Relaxed surfaces of Nb2Se4LiAlCl3 (R3)

Miller indices refer to the conventional cell with roughly a = 7.0 Å, c = 38.2 Å. A slab's termination, or an adsorbate's site, needn't be the most stable one. Unless it was free, the lattice is the bulk crystal's, which may come from another functional.

A (0001) slab (2 Al, 6 Cl, 2 Li, 4 Nb and 8 Se atoms), relaxed in r2SCAN+rVV10 with the first 12 atoms held:
22
Lattice="7.0926 0 0 -3.5463 6.1424 0 0 0 24.3191" pbc="T T F"
Se 0 4.095 10.386
Se 1.739 1.001 10.747
Se 5.356 1.005 10.747
Se 3.544 4.136 10.747
Nb 3.546 2.047 12.183
Nb -0.008 2.387 12.271
Nb 1.484 4.942 12.271
Nb -1.475 4.956 12.271
Se 0 0 13.659
Se 3.572 0.035 13.954
Se 1.79 3.031 13.954
Se 5.276 3.076 13.954
Cl 1.557 2.763 7.377
Cl -1.932 3.412 7.377
Cl 0.374 6.109 7.377
Al 0 4.095 7.977
Li 3.546 2.047 8.784
Li 3.546 2.047 15.952
Al 0 0 16.089
Cl 1.892 0.592 16.933
Cl 5.634 1.343 16.933
Cl 3.113 4.208 16.933
